Relaxed structures: amorphous Fe67Zr20B13

A learned potential made each cell by melting and quenching, and DFT then relaxed it at 0 K.

A cell of the glass, with its volume free (B12Fe66Zr20), relaxed in r2SCAN:
98
Lattice="10.9323 0 0 0 10.9323 0 0 0 10.9323" pbc="T T T"
Fe 4.804 4.396 0.128
Fe 0.927 9.601 0.161
Fe 6.375 2.479 0.339
Fe 4.698 0.496 0.619
B 4.148 2.55 0.622
Fe 2.937 5.994 0.731
Fe 5.481 9.292 0.734
Fe 10.747 2.711 1.048
Zr 8.956 4.984 0.972
Fe 7.809 9.029 1.036
Zr 9.761 0.246 1.202
Zr 2.177 1.191 1.206
Fe 10.147 8.261 1.165
Fe 0.907 5.018 1.498
Fe 3.151 9.704 1.648
Fe 1.571 7.692 1.736
B 4.615 5.642 1.846
Fe 6.585 6.78 1.756
Fe 4.158 7.629 1.957
Fe 3.273 3.885 2.067
Fe 6.207 4.367 2.142
B 8.572 7.31 2.064
Fe 8.303 2.661 2.292
Zr 6.781 0.288 2.365
B 1.283 3.2 2.388
Fe 5.015 2.283 2.488
Fe 0.905 9.81 2.716
Fe 10.285 3.828 3.216
Fe 2.791 5.902 3.227
Fe 0.44 1.487 3.255
B 2.501 2.405 3.36
Zr 10.662 6.614 3.379
Fe 5.583 8.893 3.354
Zr 9.184 9.323 3.635
Fe 8.016 5.099 3.681
Zr 3.747 0.293 3.784
Fe 5.223 6.344 3.781
Fe 7.456 7.36 3.95
Fe 8.712 1.075 4.211
Fe 6.708 2.958 4.151
Fe 1.465 4.061 4.295
Zr 2.787 8.344 4.272
B 8.761 3.261 4.503
Zr 4.134 3.729 4.815
Fe 0.189 10.76 4.923
Fe 6.163 0.91 4.996
Fe 7.012 9.601 5.135
Fe 1.952 1.689 5.274
Fe 10.568 2.455 5.31
Fe 1.526 6.29 5.329
B 5.831 7.779 5.316
Fe 0.209 8.41 5.555
B 7.656 3.987 5.652
Fe 6.479 5.66 5.7
Fe 4.06 6.569 5.948
Zr 9.96 5.015 5.974
Fe 4.691 9.573 5.995
Fe 2.261 10.287 5.994
Fe 9.066 10.565 6.281
Fe 4.127 1.169 6.433
Fe 8.346 2.146 6.396
Fe 5.987 2.854 6.635
Zr 8.277 7.75 6.7
Fe 0.043 1.034 7.062
Zr 1.765 3.267 7.31
Zr 6.587 0.011 7.533
Fe 2.05 5.828 7.454
Fe 0.014 7.243 7.525
Fe 5.629 7.81 7.479
Fe 7.674 4.597 7.602
Fe 0.452 9.693 7.619
Fe 2.384 0.582 7.918
Zr 2.825 8.287 7.884
Fe 9.823 3.106 8.018
Zr 5.084 4.949 8.033
B 0.141 5.099 8.199
Fe 8.934 0.763 8.606
B 7.135 6.54 8.702
Fe 7.147 2.565 8.831
Fe 9.217 5.902 8.814
B 1.488 4.738 9.178
Zr 4.37 1.869 9.251
Fe 7.048 8.803 9.258
Fe 4.895 9.752 9.272
B 8.718 4.023 9.464
Fe 3.128 5.794 9.47
Zr 9.577 9.243 9.512
Zr 0.461 1.277 9.634
Fe 10.759 4.03 10.023
Fe 2.841 10.465 10.012
Fe 6.989 4.857 10.09
Zr 0.584 6.797 10.174
Zr 5.331 7.017 10.328
Fe 7.035 0.173 10.368
Fe 8.794 2.318 10.578
Fe 2.31 3.648 10.684
Fe 8.186 7.134 10.652
Fe 3.032 8.246 10.704

A cell of the glass, with its volume free (B14Fe68Zr20), relaxed in r2SCAN:
102
Lattice="11.0245 0 0 0 11.0245 0 0 0 11.0245" pbc="T T T"
Zr 0.426 6.195 0.04
Fe 0.012 8.955 0.472
Fe 9.088 4.418 0.912
B 5.109 8.852 0.858
Fe 6.909 10.056 0.908
Fe 3.287 5.81 1.034
Fe 4.039 10.594 1.027
Fe 9.395 10.832 1.017
Fe 7.829 1.829 1.126
Fe 1.02 3.405 1.127
Fe 3.082 1.859 1.182
Zr 8.835 7.711 1.197
Zr 5.766 4.106 1.303
Zr 1.069 0.126 1.428
Fe 5.72 6.997 1.674
B 7.482 5.785 1.788
B 3.076 3.798 1.876
B 0.309 7.573 2.092
Zr 2.807 8.204 2.064
Fe 9.996 2.582 2.294
B 8.507 1.128 2.844
Zr 1.2 5.307 2.932
Fe 5.486 9.315 2.899
Fe 6.296 0.622 2.996
Fe 4.548 2.299 2.978
Fe 8.724 4.936 3.123
Fe 10.413 9.181 3.069
Fe 8.155 10.148 3.067
Fe 3.468 0.044 3.153
Fe 7.377 2.874 3.267
Fe 4.097 5.037 3.277
Fe 10.335 0.593 3.59
Zr 1.693 2.198 3.575
Fe 10.143 6.707 3.595
Fe 6.563 5.517 3.712
B 5.666 3.721 4.169
Fe 4.927 7.163 4.199
Fe 1.162 7.772 4.209
Zr 7.759 7.803 4.153
B 4.949 10.673 4.506
Fe 3.508 8.977 4.557
Zr 10.015 3.378 4.841
Fe 8.31 1.194 4.89
Fe 3.703 3.29 4.94
Fe 2.813 6.155 4.951
Zr 1.226 10.337 4.977
B 9.003 5.724 5.067
Fe 9.4 10.071 5.226
Fe 3.387 0.844 5.349
Fe 6.8 10.17 5.293
Fe 7.494 4.054 5.406
Fe 1.692 3.954 5.558
Fe 0.403 5.705 5.706
Zr 5.804 1.715 5.809
Zr 5.028 5.072 6.271
Zr 10.235 7.657 6.326
Fe 10.659 1.185 6.41
Fe 5.712 8.017 6.392
Fe 7.548 6.429 6.484
Fe 4.386 9.979 6.469
B 8.184 2.469 6.64
Fe 8.14 8.892 6.856
Fe 9.431 4.992 7.009
Zr 2.447 7.736 7.054
Fe 8.502 0.356 7.323
Zr 2.459 2.123 7.408
Fe 0.173 3.488 7.354
Fe 10.755 9.949 7.39
Fe 2.468 4.998 7.53
Fe 2.153 10.428 7.556
Fe 7.458 4.149 7.918
Fe 6.433 10.128 7.934
B 6.92 8.018 8.227
Fe 4.44 0.35 8.269
Fe 6.605 1.757 8.328
Fe 0.398 5.842 8.332
Fe 9.266 2.432 8.444
Fe 6.23 6.153 8.424
B 4.16 5.717 8.526
Fe 4.661 7.98 8.694
B 4.499 2.216 8.84
Fe 8.772 6.78 8.77
Fe 0.184 8.161 9.078
Fe 5.498 3.921 9.196
Zr 0.038 0.489 9.335
Fe 9.523 4.616 9.502
Zr 8.744 9.354 9.537
Fe 0.592 3.567 9.629
Fe 2.688 6.663 9.716
Fe 2.884 0.937 9.934
Fe 8.112 0.772 10.01
Zr 2.464 9.337 10.022
Fe 5.249 9.974 10.044
Fe 7.626 3.197 10.23
Zr 3.101 3.811 10.224
Fe 4.967 5.898 10.383
Fe 6.506 7.915 10.38
Fe 7.387 5.643 10.616
B 1.381 1.968 10.809
Zr 5.488 1.438 10.965
Fe 10.024 2.302 10.953
B 4.228 7.669 10.964

A cell of the glass, with its volume free (B12Fe66Zr20), relaxed in r2SCAN:
98
Lattice="10.9232 0 0 0 10.9232 0 0 0 10.9232" pbc="T T T"
Fe 2.792 0.862 0.252
B 4.521 4.216 0.45
Fe 6.182 5.751 0.449
B 7.533 7.412 0.436
Fe 7.175 1.092 0.557
Fe 2.34 3.748 0.59
Fe 8.33 4.423 0.561
Fe 10.831 8.247 0.598
Zr 3.655 6.635 0.661
Fe 4.661 2.171 0.818
Fe 4.764 10.789 1.134
B 1.492 7.304 1.384
Zr 10.575 5.598 1.834
Zr 0.662 1.839 1.882
Fe 8.898 2.36 1.87
Fe 8.931 8.244 1.855
Zr 6.279 8.823 1.905
Fe 10.529 10.286 1.911
Zr 2.423 9.513 1.954
Fe 7.791 6.152 2.237
Zr 6.331 3.574 2.29
Fe 8.3 10.869 2.336
Fe 3.911 4.534 2.502
B 8.662 4.23 2.724
Fe 6.11 0.782 2.893
Fe 5.294 6.488 2.993
Fe 1.681 4.057 3.058
Fe 2.575 6.61 3.058
Fe 0.361 8.114 3.062
Zr 3.478 1.615 3.184
B 4.598 10.124 3.174
B 4.235 8.331 3.292
B 9.523 7.208 3.518
Fe 10.281 3.5 3.927
Fe 9.294 9.406 4.019
Fe 9.925 1.029 4.066
Fe 7.595 7.52 4.276
Fe 0.903 10.462 4.288
Fe 7.985 2.969 4.391
Fe 8.913 5.466 4.36
Fe 0.546 5.818 4.355
Fe 3.206 9.654 4.59
Fe 5.804 9.096 4.728
Fe 1.347 2.372 4.787
Fe 1.889 7.859 4.898
Fe 4.863 0.373 5.038
Fe 5.592 2.651 4.978
Fe 4.289 7.21 5.123
Zr 6.284 5.213 5.195
Zr 7.485 0.452 5.336
Zr 3.087 4.666 5.311
B 3.708 2.241 5.665
Zr 10.26 7.495 5.914
Fe 2.709 0.491 6.008
Fe 9.417 2.323 6.219
Fe 8.049 8.882 6.215
Fe 9.902 10.413 6.233
Fe 0.43 4.386 6.257
B 7.998 6.627 6.263
Fe 0.554 1.138 6.628
Fe 8.975 4.699 6.563
Fe 1.267 9.569 6.6
Fe 6.196 7.61 6.728
Fe 7.135 3.015 6.915
Fe 1.834 6.728 6.924
Zr 3.894 9.084 7.208
Fe 2.435 2.502 7.315
Fe 4.73 3.789 7.415
Fe 4.32 6.244 7.404
Zr 5.04 1.18 7.541
Fe 6.744 9.8 7.866
B 9.014 9.64 7.972
Fe 10.838 2.966 8.111
Fe 8.465 7.655 8.228
Zr 7.012 5.516 8.334
Fe 10.346 5.651 8.417
Zr 8.245 1.078 8.533
Fe 10.715 0.088 8.588
Fe 2.309 0.208 8.556
Zr 2.049 4.678 8.679
Zr 0.211 8.382 8.84
Fe 8.808 3.703 8.88
Fe 2.851 7.312 9.088
Fe 4.541 5.182 9.524
Fe 3.613 2.584 9.558
Zr 5.788 8.017 9.625
Fe 1.23 2.014 9.845
Zr 6.257 3.081 9.899
Fe 5.589 10.899 9.874
Fe 3.376 9.552 10.153
Fe 0.918 6.228 10.427
Fe 9.055 6.552 10.371
Fe 10.651 3.871 10.542
Zr 8.543 9.599 10.455
Fe 9.99 1.159 10.748
B 8.58 2.583 10.656
Fe 0.871 10.366 10.653
B 1.849 8.184 10.79

A cell of the glass, with its volume free (B14Fe68Zr20), relaxed in r2SCAN:
102
Lattice="10.995 0 0 0 10.995 0 0 0 10.995" pbc="T T T"
B 1.039 9.831 0.093
Zr 7.272 8.564 0.268
Fe 8.26 0.456 0.537
Fe 4.941 6.984 0.489
Fe 3.005 5.482 0.553
Fe 7.799 5.682 0.605
Zr 4.373 1.272 0.666
Zr 0.998 3.3 0.661
Fe 0.853 6.329 0.934
Fe 4.652 9.413 0.908
Fe 9.627 7.295 1.064
Zr 6.924 2.938 1.51
Fe 2.491 10.157 1.516
Fe 9.506 2.205 1.744
Fe 0.531 8.566 1.742
Fe 6.399 10.764 2
Zr 10.906 0.174 2.099
Zr 9.955 4.772 2.325
Fe 5.909 5.922 2.307
B 1.782 5.162 2.393
B 8.002 6.744 2.391
Zr 3.992 3.992 2.497
Zr 3.041 7.461 2.524
Fe 5.989 8.275 2.611
Fe 2.366 1.53 2.662
B 0.326 2.395 2.88
Zr 8.59 9.215 2.98
Fe 8.032 0.975 3.192
Fe 5.115 1.677 3.16
Fe 7.516 4.739 3.442
Fe 1.348 3.732 3.779
Zr 4.386 10.133 3.785
Fe 0.925 6.388 3.908
Fe 9.611 6.883 3.915
Fe 2.059 10.296 3.854
B 6.377 0.423 4.185
Fe 7.233 7.077 4.272
Fe 4.85 7.298 4.513
Zr 9.543 2.523 4.621
Fe 0.91 1.179 4.669
Fe 6.616 2.644 4.681
Zr 0.216 9.107 4.703
Fe 2.912 5.266 4.774
Fe 5.357 4.874 5.077
Fe 9.307 10.825 5.086
Zr 3.544 2.324 5.155
Fe 10.528 5.012 5.236
Fe 6.693 9.477 5.23
Fe 2.543 7.976 5.31
B 7.593 0.818 5.371
B 0.003 6.93 5.816
Zr 7.929 4.931 5.958
Fe 5.596 0.693 6.129
Zr 8.916 8.107 6.342
Fe 4.645 8.817 6.372
Fe 6.415 7.172 6.48
Zr 1.094 3.401 6.633
Fe 1.689 6.119 6.641
Zr 2.451 10.529 6.629
Fe 4.034 6.433 6.698
Fe 7.952 2.177 6.979
Fe 5.722 3.051 7.023
B 9.666 3.53 6.953
Zr 10.47 0.853 7.311
Fe 3.567 4.251 7.251
Fe 7.689 10.707 7.356
Fe 0.547 8.238 7.486
Fe 10.173 5.679 7.629
Fe 5.947 5.227 7.86
B 7.89 6.426 7.881
Fe 5.14 10.265 8.031
B 6.35 1.162 8.112
B 5.18 7.44 8.084
Fe 2.946 8.157 8.219
Zr 3.914 1.563 8.449
Fe 7.09 8.663 8.409
Fe 9.678 9.536 8.548
Fe 8.247 4.326 8.579
Fe 10.394 3.285 8.924
B 4.742 3.915 8.893
Fe 1.41 2.123 9.028
Fe 1.005 10.181 9.032
Fe 8.296 1.353 9.193
Zr 1.494 5.46 9.218
Fe 4.087 6.048 9.314
Fe 9.066 7.239 9.405
Fe 6.321 2.72 9.491
Fe 6.634 6.569 9.604
Fe 4.942 8.562 9.703
B 8.151 10.267 9.654
Fe 3.269 10.251 9.931
Fe 0.294 7.873 10.031
Fe 6.195 10.929 10.031
Fe 3.28 3.459 10.193
Fe 10.493 0.966 10.274
B 7.162 4.302 10.337
Fe 10.077 5.345 10.47
Fe 8.891 3.173 10.73
Fe 2.608 7.988 10.794
Fe 1.864 0.859 10.936
Fe 5.278 4.616 10.891
Fe 9.886 9.586 10.98
